Relaxed crystal structures

TaFe3Ni12 (P4/mmm), relaxed in r2SCAN:
{"group": "P4/mmm", "cell": {"a": 3.552, "c": 14.147}, "sites": [["Ta", "1a", 0, 0, 0], ["Fe", "1b", 0, 0, 0.5], ["Fe", "2g", 0, 0, 0.2565], ["Ni", "1c", 0.5, 0.5, 0], ["Ni", "1d", 0.5, 0.5, 0.5], ["Ni", "2h", 0.5, 0.5, 0.2534], ["Ni", "4i", 0, 0.5, 0.1304], ["Ni", "4i", 0, 0.5, 0.3771]]}

MnNi6As (P4/mmm), relaxed in r2SCAN:
{"group": "P4/mmm", "cell": {"a": 3.553, "c": 7.118}, "sites": [["Mn", "1a", 0, 0, 0], ["As", "1b", 0, 0, 0.5], ["Ni", "1c", 0.5, 0.5, 0], ["Ni", "1d", 0.5, 0.5, 0.5], ["Ni", "4i", 0, 0.5, 0.2502]]}
